Relaxed structures from a DFT study of Cl substituting for Ru at the metastable form of the coincidence interface of RuAl(110) with O-terminated α-quartz SiO2(0001)

They can include metastable forms and reference structures, such as a clean host or a free molecule. Learned potentials proposed many of the starting structures, and made any amorphous part.

A slab (Al66ClO72Ru65Si30, net moment 5.2 μB), relaxed in r2SCAN with the first 38 atoms held:
234
Lattice="0 8.4365 0 -14.9137 0 0 0 0 36.83" pbc="T T F"
Si -7.109 1.477 15.143
Si -12.149 1.539 15.18
Si -4.589 5.694 15.153
Si -9.642 5.775 15.157
Si -14.53 5.957 15.245
Si -2.191 1.655 15.305
O -5.841 2.028 15.995
O -3.254 6.054 16.011
O -13.243 0.809 16.136
O -10.845 1.827 16.102
O -10.687 4.999 16.139
O -5.65 5.104 16.231
O -13.221 6.101 16.18
O -8.434 6.204 16.172
O -8.008 0.705 16.287
O -0.905 1.721 16.315
O -3.345 1.263 16.419
O -0.666 5.483 16.441
Al -2.251 5.518 17.443
Al -5.066 1.272 17.483
Al -14.29 1.354 17.501
Ru -9.938 3.483 17.603
Ru -6.444 3.463 17.618
Al -10.987 1.09 17.748
Al -8.128 5.328 17.744
Al -11.145 5.762 17.732
Ru -9.379 7.643 17.661
Ru -12.75 7.711 17.687
Ru -3.587 7.673 17.713
Al -8.199 1.656 17.82
Ru -0.695 3.489 17.815
Al -14.022 5.457 17.786
Ru -6.732 7.784 17.778
Al -2.129 1.328 17.915
Ru -3.637 3.45 17.902
Al -5.231 5.747 17.865
Ru -0.716 7.587 17.907
Ru -12.616 3.34 17.99
O -3.821 2.892 6.539
O -10.697 7.765 6.499
O -8.727 2.829 6.587
O -1.263 7.032 6.573
O -6.329 7.07 6.592
O -13.5 3.029 6.668
O -4.758 2.114 7.599
O -12.023 5.123 7.562
O -2.283 6.343 7.616
O -9.626 2.009 7.65
O -7.225 6.281 7.682
O -12.548 6.457 7.765
Si -13.15 3.913 7.931
Si -11.303 7.563 7.981
Si -8.735 3.276 8.14
Si -3.821 3.35 8.088
Si -6.301 7.54 8.137
Si -1.307 7.548 8.105
O -1.892 0.548 8.483
O -12.095 0.376 8.635
O -4.467 4.714 8.588
O -6.961 0.454 8.655
O -9.455 4.584 8.672
O -14.402 4.664 8.665
O -12.457 2.995 9.1
O -7.484 2.983 9.124
O -2.607 3.001 9.09
O -10.19 7.08 9.073
O -5.05 7.222 9.111
O -0.147 7.214 9.167
Si -12.057 1.57 9.707
Si -2.029 1.615 9.683
Si -4.547 5.823 9.748
Si -6.996 1.594 9.787
Si -14.495 5.814 9.769
Si -9.589 5.758 9.758
O -10.559 1.693 10.327
O -0.613 1.91 10.382
O -8.135 6.031 10.434
O -5.542 1.827 10.462
O -13.072 6.061 10.487
O -3.117 6.085 10.458
O -3.046 1.03 10.809
O -8.038 1.142 10.942
O -13.061 1.204 10.949
O -5.605 5.308 10.859
O -0.61 5.37 10.947
O -10.582 5.279 10.954
Si -9.539 1.323 11.506
Si -4.47 1.254 11.524
Si -7.061 5.506 11.522
Si -14.528 1.447 11.557
Si -12.03 5.561 11.596
Si -2.06 5.598 11.579
O -4.972 8.287 12.148
O -7.489 4.096 12.196
O -2.527 4.18 12.199
O -9.948 8.375 12.236
O -0.192 0.1 12.255
O -12.524 4.218 12.346
O -9.569 2.527 12.595
O -4.3 2.311 12.748
O -14.516 2.571 12.732
O -6.953 6.622 12.692
O -11.962 6.725 12.717
O -2 6.704 12.777
Si -8.538 3.542 13.297
Si -3.447 3.536 13.341
Si -5.948 7.715 13.302
Si -10.984 7.83 13.34
Si -13.545 3.64 13.443
Si -1.098 7.883 13.409
O -6.798 0.495 13.923
O -11.862 0.619 13.9
O -4.43 4.652 13.942
O -9.295 4.821 13.919
O -14.431 4.824 14.111
O -2.048 0.527 14.164
O -7.826 2.78 14.525
O -5.09 7.086 14.511
O -2.516 3.05 14.593
O -10.2 7.173 14.587
O -0.129 7.316 14.581
O -12.749 2.947 14.666
Ru -6.612 1.347 19.708
Ru -12.629 1.455 19.655
Ru -3.617 5.54 19.72
Ru -9.619 5.59 19.741
Ru -0.627 1.335 19.805
Ru -9.634 1.36 19.78
Ru -3.714 1.394 19.793
Al -8.133 3.476 19.765
Ru -12.594 5.539 19.767
Ru -6.675 5.599 19.783
Ru -0.724 5.642 19.751
Al -11.116 7.683 19.751
Al -5.126 7.685 19.805
Al -14.215 3.522 19.938
Al -10.998 3.501 19.916
Al -5.222 3.5 19.859
Al -2.123 3.451 19.902
Al -14.035 7.694 19.857
Al -8.156 7.698 19.857
Al -2.237 7.738 19.885
Al -8.108 1.346 21.872
Al -14.084 1.367 21.926
Al -11.138 1.379 21.887
Al -5.181 1.374 21.923
Al -2.167 1.359 21.909
Ru -12.608 3.482 21.935
Ru -9.586 3.463 21.945
Ru -6.671 3.482 21.921
Ru -3.667 3.467 21.936
Al -14.114 5.592 21.902
Al -11.097 5.577 21.898
Al -8.158 5.604 21.901
Al -5.13 5.576 21.872
Al -2.184 5.591 21.922
Ru -12.59 7.693 21.894
Ru -9.649 7.703 21.901
Ru -6.631 7.686 21.911
Ru -3.676 7.697 21.927
Ru -0.672 7.694 21.927
Ru -0.694 3.477 21.988
Ru -12.61 1.371 24.021
Ru -9.622 1.375 24.008
Ru -6.665 1.37 24.033
Ru -3.654 1.364 24.023
Ru -0.676 1.374 24.045
Al -11.121 3.476 24.039
Al -5.153 3.463 24.037
Ru -12.61 5.582 24.003
Ru -9.626 5.573 24.025
Ru -6.63 5.569 24.001
Ru -3.671 5.586 24.026
Ru -0.687 5.581 24.028
Al -14.098 7.695 24.027
Al -11.13 7.693 24.01
Al -8.145 7.685 23.99
Al -5.151 7.698 24.016
Al -2.159 7.692 24.035
Al -14.085 3.477 24.073
Al -8.132 3.478 24.073
Al -2.19 3.476 24.083
Al -11.113 1.37 26.084
Al -8.175 1.358 26.142
Al -5.148 1.368 26.104
Al -14.099 5.591 26.094
Al -11.132 5.582 26.083
Al -8.09 5.586 26.087
Al -5.173 5.569 26.123
Ru -12.617 7.701 26.128
Ru -9.653 7.679 26.1
Ru -6.634 7.695 26.086
Ru -3.658 7.696 26.119
Al -14.074 1.377 26.175
Al -2.176 1.376 26.159
Ru -12.582 3.48 26.177
Ru -9.592 3.484 26.222
Ru -6.681 3.453 26.207
Ru -3.693 3.472 26.166
Ru -0.673 3.477 26.176
Al -2.192 5.581 26.153
Ru -0.673 7.707 26.152
Al -8.148 7.723 28.036
Ru -6.614 1.333 28.225
Al -14.084 3.485 28.239
Al -2.164 3.492 28.189
Ru -12.584 5.588 28.233
Ru -9.629 5.613 28.183
Al -5.118 7.634 28.154
Al -14.05 7.734 28.216
Al -11.208 7.683 28.233
Al -2.214 7.687 28.166
Ru -9.732 1.303 28.294
Ru -12.513 1.419 28.32
Ru -3.715 1.392 28.329
Al -11.013 3.504 28.334
Al -5.232 3.494 28.297
Ru -3.705 5.549 28.297
Ru -6.668 5.605 28.304
Ru -0.642 5.633 28.286
Ru -0.68 1.346 28.355
Ru -8.121 3.432 28.436
Al -2.183 5.598 30.122
Ru -6.91 7.494 30.136
Al -5.202 0.871 30.232
Al -2.219 1.346 30.161
Al -8.11 1.433 30.178
Al -14.096 1.603 30.199
Al -14.059 5.383 30.208
Ru -11.038 5.698 30.245
Ru -9.454 7.607 30.159
Al -8.31 5.232 30.267
Ru -12.477 3.619 30.377
Cl -13.282 2.067 32.196

A slab (Al66ClO72Ru65Si30, net moment 8.3 μB), relaxed in r2SCAN with the first 38 atoms held:
234
Lattice="0 8.4365 0 -14.9137 0 0 0 0 36.83" pbc="T T F"
Si -7.109 1.477 15.143
Si -12.149 1.539 15.18
Si -4.589 5.694 15.153
Si -9.642 5.775 15.157
Si -14.53 5.957 15.245
Si -2.191 1.655 15.305
O -5.841 2.028 15.995
O -3.254 6.054 16.011
O -13.243 0.809 16.136
O -10.845 1.827 16.102
O -10.687 4.999 16.139
O -5.65 5.104 16.231
O -13.221 6.101 16.18
O -8.434 6.204 16.172
O -8.008 0.705 16.287
O -0.905 1.721 16.315
O -3.345 1.263 16.419
O -0.666 5.483 16.441
Al -2.251 5.518 17.443
Al -5.066 1.272 17.483
Al -14.29 1.354 17.501
Ru -9.938 3.483 17.603
Ru -6.444 3.463 17.618
Al -10.987 1.09 17.748
Al -8.128 5.328 17.744
Al -11.145 5.762 17.732
Ru -9.379 7.643 17.661
Ru -12.75 7.711 17.687
Ru -3.587 7.673 17.713
Al -8.199 1.656 17.82
Ru -0.695 3.489 17.815
Al -14.022 5.457 17.786
Ru -6.732 7.784 17.778
Al -2.129 1.328 17.915
Ru -3.637 3.45 17.902
Al -5.231 5.747 17.865
Ru -0.716 7.587 17.907
Ru -12.616 3.34 17.99
O -3.82 2.892 6.539
O -10.696 7.764 6.499
O -8.729 2.83 6.588
O -1.264 7.032 6.573
O -6.33 7.068 6.593
O -13.5 3.031 6.668
O -4.758 2.114 7.598
O -12.021 5.124 7.564
O -2.283 6.342 7.618
O -9.628 2.01 7.651
O -7.226 6.28 7.683
O -12.546 6.459 7.764
Si -13.149 3.914 7.931
Si -11.302 7.564 7.981
Si -8.736 3.277 8.14
Si -3.82 3.35 8.089
Si -6.302 7.539 8.138
Si -1.307 7.548 8.105
O -1.893 0.548 8.483
O -12.093 0.377 8.633
O -4.467 4.713 8.588
O -6.962 0.453 8.654
O -9.454 4.586 8.672
O -14.401 4.665 8.665
O -12.458 2.996 9.101
O -7.485 2.983 9.124
O -2.606 3.001 9.09
O -10.189 7.081 9.074
O -5.051 7.221 9.111
O -0.147 7.215 9.167
Si -12.057 1.571 9.707
Si -2.03 1.615 9.683
Si -4.547 5.823 9.748
Si -6.997 1.594 9.787
Si -14.495 5.815 9.769
Si -9.589 5.758 9.759
O -10.559 1.694 10.328
O -0.613 1.909 10.382
O -8.134 6.031 10.435
O -5.543 1.826 10.461
O -13.072 6.062 10.488
O -3.117 6.085 10.458
O -3.046 1.03 10.809
O -8.038 1.141 10.942
O -13.061 1.203 10.948
O -5.605 5.308 10.86
O -0.61 5.371 10.947
O -10.581 5.279 10.955
Si -9.539 1.323 11.506
Si -4.47 1.254 11.524
Si -7.06 5.506 11.523
Si -14.528 1.446 11.557
Si -12.03 5.561 11.596
Si -2.06 5.599 11.58
O -4.973 8.287 12.148
O -7.489 4.095 12.196
O -2.527 4.18 12.2
O -9.948 8.375 12.235
O -0.192 0.1 12.255
O -12.524 4.218 12.346
O -9.568 2.526 12.596
O -4.301 2.311 12.748
O -14.515 2.57 12.732
O -6.953 6.622 12.694
O -11.962 6.725 12.718
O -2 6.704 12.778
Si -8.537 3.542 13.297
Si -3.448 3.535 13.341
Si -5.948 7.715 13.303
Si -10.984 7.83 13.34
Si -13.544 3.64 13.443
Si -1.098 7.883 13.409
O -6.798 0.495 13.923
O -11.862 0.619 13.9
O -4.43 4.652 13.942
O -9.295 4.821 13.919
O -14.431 4.824 14.111
O -2.048 0.527 14.164
O -7.825 2.78 14.526
O -5.09 7.087 14.512
O -2.516 3.05 14.593
O -10.2 7.173 14.587
O -0.129 7.316 14.582
O -12.749 2.947 14.667
Ru -6.614 1.345 19.707
Ru -12.627 1.453 19.654
Ru -3.619 5.542 19.719
Ru -9.618 5.59 19.741
Ru -0.723 5.643 19.746
Ru -0.626 1.333 19.803
Ru -9.633 1.358 19.781
Ru -3.717 1.391 19.789
Al -8.135 3.475 19.768
Ru -12.593 5.538 19.766
Ru -6.676 5.598 19.783
Al -11.114 7.683 19.755
Al -5.13 7.683 19.81
Al -2.125 3.45 19.899
Al -14.214 3.521 19.936
Al -10.998 3.5 19.914
Al -5.221 3.499 19.856
Al -14.029 7.692 19.862
Al -8.158 7.697 19.863
Al -2.239 7.737 19.889
Al -8.113 1.349 21.879
Al -14.073 1.364 21.919
Al -11.133 1.378 21.887
Al -5.179 1.372 21.917
Al -2.179 1.355 21.898
Ru -12.607 3.481 21.931
Ru -9.59 3.463 21.941
Ru -6.667 3.481 21.914
Ru -3.669 3.467 21.932
Al -14.113 5.589 21.897
Al -11.092 5.574 21.895
Al -8.159 5.6 21.901
Al -5.139 5.575 21.875
Al -2.18 5.591 21.909
Ru -12.58 7.688 21.904
Ru -9.646 7.702 21.917
Ru -6.638 7.686 21.926
Ru -3.684 7.693 21.932
Ru -0.668 7.694 21.929
Ru -0.694 3.471 21.981
Ru -12.599 1.358 24.016
Ru -9.626 1.371 24.015
Ru -6.652 1.372 24.024
Ru -3.663 1.358 24.025
Ru -0.684 1.367 24.014
Al -11.123 3.473 24.032
Al -5.153 3.466 24.029
Ru -12.604 5.586 23.995
Ru -9.624 5.574 24.031
Ru -6.646 5.569 24.005
Ru -3.664 5.585 24.008
Ru -0.688 5.578 24.017
Al -14.09 7.69 24.033
Al -8.148 7.689 24.031
Al -5.164 7.693 24.043
Al -2.168 7.689 24.033
Al -14.082 3.472 24.059
Al -8.13 3.473 24.057
Al -2.195 3.471 24.07
Al -11.108 7.689 24.056
Al -8.125 1.349 26.099
Al -14.117 1.362 26.096
Al -11.114 1.365 26.102
Al -5.162 1.358 26.124
Al -2.167 1.365 26.135
Al -14.104 5.58 26.077
Al -11.129 5.577 26.085
Al -8.112 5.589 26.117
Al -5.15 5.581 26.063
Al -2.199 5.575 26.15
Ru -6.644 7.691 26.147
Ru -3.657 7.694 26.131
Ru -0.682 7.685 26.138
Ru -12.586 3.474 26.167
Ru -9.583 3.479 26.2
Ru -6.675 3.462 26.185
Ru -3.689 3.463 26.159
Ru -0.687 3.475 26.152
Ru -12.614 7.69 26.163
Ru -9.628 7.682 26.199
Ru -9.639 1.313 28.233
Al -14.11 3.47 28.196
Al -2.163 3.493 28.177
Ru -6.576 5.592 28.214
Al -14.094 7.701 28.208
Al -5.117 7.681 28.197
Al -2.195 7.663 28.173
Ru -6.652 1.326 28.305
Ru -0.667 1.336 28.331
Ru -12.616 1.401 28.252
Ru -3.669 1.376 28.312
Al -10.984 3.471 28.279
Al -5.22 3.459 28.251
Ru -12.596 5.561 28.254
Ru -9.689 5.647 28.254
Ru -3.755 5.557 28.284
Ru -0.64 5.603 28.292
Al -11.237 7.718 28.322
Al -8.079 7.657 28.253
Ru -8.129 3.461 28.414
Al -8.141 5.323 30.108
Al -2.202 5.572 30.103
Al -5.162 1.281 30.179
Al -2.162 1.371 30.18
Ru -11.137 1.293 30.269
Al -8.274 1.611 30.258
Al -14.068 1.688 30.277
Ru -12.401 3.48 30.297
Al -14.078 5.278 30.265
Ru -11.24 5.749 30.282
Ru -9.558 7.775 30.295
Cl -8.626 6.207 32.095

A slab (Al66ClO72Ru65Si30, net moment 4.7 μB), relaxed in r2SCAN with the first 38 atoms held:
234
Lattice="0 8.4365 0 -14.9137 0 0 0 0 36.83" pbc="T T F"
Si -7.109 1.477 15.143
Si -12.149 1.539 15.18
Si -4.589 5.694 15.153
Si -9.642 5.775 15.157
Si -14.53 5.957 15.245
Si -2.191 1.655 15.305
O -5.841 2.028 15.995
O -3.254 6.054 16.011
O -13.243 0.809 16.136
O -10.845 1.827 16.102
O -10.687 4.999 16.139
O -5.65 5.104 16.231
O -13.221 6.101 16.18
O -8.434 6.204 16.172
O -8.008 0.705 16.287
O -0.905 1.721 16.315
O -3.345 1.263 16.419
O -0.666 5.483 16.441
Al -2.251 5.518 17.443
Al -5.066 1.272 17.483
Al -14.29 1.354 17.501
Ru -9.938 3.483 17.603
Ru -6.444 3.463 17.618
Al -10.987 1.09 17.748
Al -8.128 5.328 17.744
Al -11.145 5.762 17.732
Ru -9.379 7.643 17.661
Ru -12.75 7.711 17.687
Ru -3.587 7.673 17.713
Al -8.199 1.656 17.82
Ru -0.695 3.489 17.815
Al -14.022 5.457 17.786
Ru -6.732 7.784 17.778
Al -2.129 1.328 17.915
Ru -3.637 3.45 17.902
Al -5.231 5.747 17.865
Ru -0.716 7.587 17.907
Ru -12.616 3.34 17.99
O -3.821 2.892 6.539
O -10.695 7.762 6.499
O -8.731 2.83 6.587
O -1.263 7.032 6.573
O -6.33 7.067 6.593
O -13.5 3.03 6.668
O -4.757 2.113 7.599
O -12.022 5.123 7.562
O -2.283 6.342 7.618
O -9.629 2.01 7.65
O -7.225 6.279 7.684
O -12.546 6.458 7.764
Si -13.149 3.914 7.93
Si -11.301 7.563 7.981
Si -8.737 3.276 8.14
Si -3.821 3.35 8.089
Si -6.302 7.538 8.138
Si -1.307 7.548 8.105
O -1.893 0.548 8.483
O -12.092 0.377 8.633
O -4.468 4.713 8.589
O -6.962 0.452 8.654
O -9.455 4.584 8.674
O -14.402 4.665 8.665
O -12.459 2.996 9.1
O -7.485 2.982 9.123
O -2.606 3.001 9.09
O -10.189 7.08 9.075
O -5.051 7.221 9.112
O -0.147 7.215 9.168
Si -12.057 1.57 9.706
Si -2.03 1.615 9.683
Si -4.547 5.823 9.748
Si -6.997 1.593 9.787
Si -14.495 5.814 9.769
Si -9.589 5.758 9.76
O -10.56 1.694 10.328
O -0.614 1.909 10.382
O -8.134 6.031 10.435
O -5.543 1.826 10.461
O -13.072 6.061 10.487
O -3.117 6.084 10.458
O -3.046 1.03 10.809
O -8.038 1.141 10.942
O -13.062 1.202 10.947
O -5.604 5.308 10.861
O -0.61 5.371 10.947
O -10.581 5.279 10.956
Si -9.539 1.323 11.506
Si -4.47 1.254 11.524
Si -7.06 5.505 11.523
Si -14.528 1.446 11.557
Si -12.029 5.562 11.597
Si -2.06 5.598 11.58
O -4.972 8.287 12.149
O -7.488 4.095 12.197
O -2.527 4.18 12.2
O -9.948 8.375 12.235
O -0.193 0.1 12.255
O -12.523 4.219 12.347
O -9.568 2.526 12.596
O -4.301 2.311 12.748
O -14.514 2.57 12.732
O -6.953 6.622 12.694
O -11.963 6.726 12.718
O -2 6.704 12.778
Si -8.537 3.542 13.298
Si -3.448 3.535 13.341
Si -5.947 7.715 13.303
Si -10.984 7.83 13.34
Si -13.544 3.64 13.443
Si -1.098 7.883 13.409
O -6.798 0.495 13.922
O -11.862 0.62 13.9
O -4.43 4.652 13.942
O -9.295 4.821 13.919
O -14.431 4.824 14.111
O -2.048 0.527 14.164
O -7.825 2.781 14.526
O -5.09 7.087 14.512
O -2.517 3.05 14.593
O -10.201 7.173 14.587
O -0.129 7.316 14.582
O -12.749 2.947 14.667
Ru -6.612 1.345 19.707
Ru -12.628 1.454 19.653
Ru -3.618 5.543 19.721
Ru -9.617 5.59 19.741
Ru -0.728 5.643 19.747
Ru -0.627 1.333 19.803
Ru -9.632 1.358 19.781
Ru -3.717 1.391 19.791
Al -8.131 3.475 19.767
Ru -12.594 5.539 19.765
Ru -6.674 5.6 19.784
Al -11.113 7.683 19.754
Al -5.129 7.683 19.812
Al -14.217 3.523 19.933
Al -10.997 3.5 19.912
Al -5.221 3.5 19.855
Al -2.127 3.45 19.898
Al -14.031 7.692 19.86
Al -8.156 7.698 19.864
Al -2.24 7.738 19.89
Al -14.081 1.366 21.92
Al -11.13 1.379 21.885
Al -8.109 1.35 21.881
Al -5.178 1.372 21.922
Al -2.179 1.357 21.903
Ru -12.61 3.481 21.922
Ru -9.585 3.465 21.934
Ru -6.662 3.481 21.916
Ru -3.669 3.469 21.932
Al -14.12 5.591 21.895
Al -11.091 5.575 21.894
Al -8.155 5.601 21.905
Al -5.134 5.577 21.878
Al -2.186 5.593 21.922
Ru -12.584 7.689 21.899
Ru -9.645 7.703 21.916
Ru -6.635 7.687 21.928
Ru -3.683 7.695 21.937
Ru -0.672 7.695 21.93
Ru -0.699 3.474 21.978
Ru -12.602 1.358 24.006
Ru -9.622 1.371 24.014
Ru -6.648 1.366 24.037
Ru -3.662 1.362 24.033
Ru -0.691 1.369 24.023
Al -14.089 3.472 24.044
Al -11.122 3.475 24.004
Al -8.115 3.474 24.047
Al -5.148 3.468 24.027
Ru -12.615 5.588 23.988
Ru -9.621 5.576 24.025
Ru -6.633 5.574 24.014
Ru -3.672 5.59 24.032
Ru -0.691 5.582 24.027
Al -14.095 7.695 24.033
Al -11.117 7.69 24.041
Al -8.147 7.688 24.029
Al -5.159 7.696 24.049
Al -2.167 7.691 24.041
Al -2.202 3.477 24.07
Al -8.128 1.341 26.112
Al -14.108 1.364 26.101
Al -11.123 1.361 26.091
Al -5.158 1.357 26.141
Ru -12.581 3.467 26.125
Ru -0.689 3.478 26.14
Al -14.099 5.586 26.092
Al -11.152 5.582 26.06
Al -8.098 5.589 26.104
Al -5.164 5.583 26.134
Ru -6.645 7.682 26.149
Ru -3.656 7.699 26.143
Al -2.173 1.372 26.157
Ru -9.582 3.472 26.16
Ru -6.662 3.461 26.206
Ru -3.702 3.472 26.17
Al -2.196 5.579 26.17
Ru -12.618 7.698 26.157
Ru -9.646 7.683 26.181
Ru -0.679 7.691 26.152
Al -14.079 3.476 28.13
Al -11.034 3.474 28.206
Al -2.151 3.499 28.182
Ru -12.587 5.568 28.245
Ru -9.711 5.604 28.179
Al -14.081 7.7 28.22
Al -8.162 7.692 28.187
Al -5.101 7.681 28.192
Al -2.187 7.686 28.187
Ru -12.591 1.39 28.266
Ru -9.662 1.366 28.269
Ru -6.683 1.377 28.286
Ru -3.676 1.406 28.342
Ru -0.635 1.359 28.335
Ru -8.121 3.513 28.324
Al -5.211 3.487 28.316
Ru -6.666 5.611 28.33
Ru -3.712 5.56 28.319
Ru -0.622 5.598 28.317
Al -11.195 7.709 28.305
Al -2.175 5.571 30.138
Al -5.163 1.032 30.235
Al -2.139 1.399 30.169
Al -14.022 5.18 30.236
Al -8.412 5.701 30.234
Ru -6.659 7.552 30.212
Al -8.273 0.964 30.27
Ru -11.097 1.213 30.328
Al -14.028 1.792 30.263
Ru -12.194 3.495 30.32
Ru -11.083 5.731 30.314
Cl -11.196 7.676 31.73

A slab (Al66O72Ru66Si30, net moment 3.2 μB), relaxed in r2SCAN with the first 38 atoms held:
234
Lattice="0 8.4365 0 -14.9137 0 0 0 0 36.83" pbc="T T F"
Si -7.109 1.477 15.143
Si -12.149 1.539 15.18
Si -4.589 5.694 15.153
Si -9.642 5.775 15.157
Si -14.53 5.957 15.245
Si -2.191 1.655 15.305
O -5.841 2.028 15.995
O -3.254 6.054 16.011
O -13.243 0.809 16.136
O -10.845 1.827 16.102
O -10.687 4.999 16.139
O -5.65 5.104 16.231
O -13.221 6.101 16.18
O -8.434 6.204 16.172
O -8.008 0.705 16.287
O -0.905 1.721 16.315
O -3.345 1.263 16.419
O -0.666 5.483 16.441
Al -2.251 5.518 17.443
Al -5.066 1.272 17.483
Al -14.29 1.354 17.501
Ru -9.938 3.483 17.603
Ru -6.444 3.463 17.618
Al -10.987 1.09 17.748
Al -8.128 5.328 17.744
Al -11.145 5.762 17.732
Ru -9.379 7.643 17.661
Ru -12.75 7.711 17.687
Ru -3.587 7.673 17.713
Al -8.199 1.656 17.82
Ru -0.695 3.489 17.815
Al -14.022 5.457 17.786
Ru -6.732 7.784 17.778
Al -2.129 1.328 17.915
Ru -3.637 3.45 17.902
Al -5.231 5.747 17.865
Ru -0.716 7.587 17.907
Ru -12.616 3.34 17.99
O -3.82 2.892 6.539
O -10.699 7.765 6.499
O -8.726 2.833 6.585
O -1.265 7.03 6.573
O -6.328 7.069 6.591
O -13.499 3.032 6.667
O -9.626 2.011 7.646
O -4.756 2.112 7.599
O -12.02 5.123 7.568
O -2.284 6.341 7.619
O -7.224 6.28 7.68
O -12.546 6.458 7.762
Si -13.148 3.913 7.932
Si -11.303 7.563 7.981
Si -8.734 3.277 8.138
Si -3.819 3.349 8.089
Si -6.301 7.538 8.136
Si -1.308 7.547 8.105
O -1.893 0.546 8.483
O -12.095 0.376 8.635
O -4.468 4.711 8.59
O -6.961 0.452 8.654
O -9.453 4.585 8.672
O -14.401 4.664 8.666
O -12.457 2.996 9.101
O -7.483 2.982 9.122
O -2.605 3 9.089
O -10.19 7.08 9.073
O -5.05 7.22 9.11
O -0.147 7.214 9.167
Si -12.056 1.57 9.708
Si -2.029 1.614 9.683
Si -4.546 5.822 9.748
Si -6.996 1.593 9.786
Si -14.495 5.814 9.77
Si -9.589 5.758 9.759
O -10.558 1.693 10.327
O -0.612 1.908 10.381
O -8.134 6.031 10.434
O -5.542 1.826 10.461
O -13.072 6.061 10.487
O -3.116 6.084 10.457
O -3.045 1.03 10.81
O -8.037 1.142 10.941
O -13.06 1.203 10.95
O -5.604 5.309 10.861
O -0.61 5.37 10.948
O -10.581 5.278 10.954
Si -9.538 1.323 11.506
Si -4.47 1.254 11.524
Si -7.06 5.506 11.522
Si -14.528 1.446 11.557
Si -12.029 5.561 11.596
Si -2.06 5.598 11.58
O -4.972 8.287 12.148
O -7.488 4.096 12.196
O -2.527 4.18 12.2
O -9.947 8.375 12.236
O -0.192 0.1 12.256
O -12.523 4.219 12.346
O -9.568 2.527 12.595
O -4.301 2.311 12.748
O -14.516 2.571 12.731
O -6.953 6.622 12.693
O -11.961 6.725 12.717
O -2 6.704 12.777
Si -8.537 3.542 13.297
Si -3.448 3.535 13.341
Si -5.947 7.715 13.303
Si -10.983 7.83 13.34
Si -13.544 3.64 13.443
Si -1.098 7.883 13.409
O -6.798 0.495 13.923
O -11.862 0.62 13.9
O -4.43 4.652 13.943
O -9.295 4.821 13.919
O -14.431 4.824 14.111
O -2.048 0.527 14.164
O -7.825 2.78 14.525
O -5.09 7.087 14.512
O -2.516 3.05 14.593
O -10.201 7.173 14.587
O -0.129 7.316 14.582
O -12.749 2.947 14.666
Ru -6.612 1.345 19.707
Ru -12.627 1.454 19.653
Ru -3.618 5.543 19.721
Ru -9.617 5.59 19.742
Ru -0.727 5.643 19.749
Ru -0.626 1.333 19.803
Ru -9.632 1.358 19.781
Ru -3.716 1.391 19.791
Al -8.132 3.475 19.766
Ru -12.593 5.538 19.765
Ru -6.674 5.6 19.784
Al -11.113 7.683 19.755
Al -5.13 7.683 19.811
Al -14.217 3.522 19.934
Al -10.997 3.5 19.913
Al -5.22 3.5 19.856
Al -2.125 3.45 19.897
Al -14.031 7.692 19.858
Al -8.157 7.697 19.863
Al -2.238 7.738 19.89
Al -8.11 1.35 21.883
Al -14.079 1.366 21.919
Al -11.129 1.379 21.886
Al -5.177 1.372 21.919
Al -2.179 1.355 21.903
Ru -12.611 3.48 21.924
Ru -9.585 3.465 21.936
Ru -6.663 3.481 21.914
Ru -3.665 3.469 21.931
Al -14.116 5.59 21.897
Al -11.093 5.574 21.895
Al -8.153 5.6 21.908
Al -5.135 5.576 21.88
Al -2.187 5.593 21.922
Ru -12.585 7.69 21.9
Ru -9.645 7.701 21.916
Ru -6.637 7.687 21.927
Ru -3.682 7.694 21.931
Ru -0.666 7.694 21.929
Ru -0.699 3.474 21.981
Ru -12.602 1.358 24.006
Ru -9.624 1.37 24.016
Ru -6.643 1.365 24.037
Ru -3.664 1.363 24.032
Ru -0.686 1.369 24.02
Al -11.128 3.473 24.006
Al -8.116 3.473 24.046
Al -5.143 3.469 24.018
Ru -12.611 5.587 23.992
Ru -9.623 5.574 24.027
Ru -6.634 5.573 24.022
Ru -3.672 5.589 24.032
Ru -0.69 5.581 24.022
Al -14.085 7.693 24.042
Al -11.121 7.69 24.04
Al -8.152 7.688 24.031
Al -5.154 7.694 24.036
Al -2.166 7.692 24.027
Al -14.089 3.472 24.051
Al -2.199 3.475 24.078
Al -8.12 1.338 26.098
Al -14.105 1.361 26.095
Al -11.123 1.364 26.096
Al -2.172 1.378 26.144
Ru -12.585 3.47 26.138
Al -14.107 5.586 26.08
Al -11.136 5.579 26.074
Al -8.106 5.596 26.106
Al -5.166 5.582 26.143
Ru -6.635 7.682 26.134
Ru -3.65 7.7 26.127
Ru -0.683 7.692 26.138
Al -5.164 1.36 26.156
Ru -9.589 3.47 26.159
Ru -6.65 3.459 26.196
Ru -3.707 3.474 26.173
Ru -0.683 3.477 26.157
Al -2.194 5.574 26.163
Ru -12.593 7.694 26.185
Ru -9.663 7.686 26.184
Al -8.149 7.699 28.12
Ru -12.604 1.38 28.249
Al -14.083 3.477 28.191
Al -11.068 3.475 28.239
Al -2.152 3.504 28.189
Ru -12.604 5.575 28.202
Ru -9.669 5.566 28.227
Al -14.096 7.703 28.204
Al -5.085 7.691 28.153
Al -2.186 7.684 28.174
Ru -9.614 1.41 28.259
Ru -6.711 1.365 28.341
Ru -3.671 1.409 28.326
Ru -0.647 1.351 28.32
Ru -8.107 3.526 28.269
Al -5.221 3.483 28.325
Ru -3.714 5.561 28.312
Ru -0.632 5.608 28.312
Ru -6.678 5.626 28.365
Al -11.133 7.713 28.425
Al -2.188 5.598 30.136
Al -5.125 1.035 30.235
Ru -11.099 1.258 30.249
Al -2.144 1.377 30.161
Al -14.011 5.305 30.241
Ru -11.196 5.74 30.243
Ru -6.594 7.515 30.167
Al -14.047 1.685 30.267
Ru -12.363 3.468 30.324
Al -8.527 0.588 30.401
Al -8.677 6.245 30.419
Ru -10.618 7.699 31.365
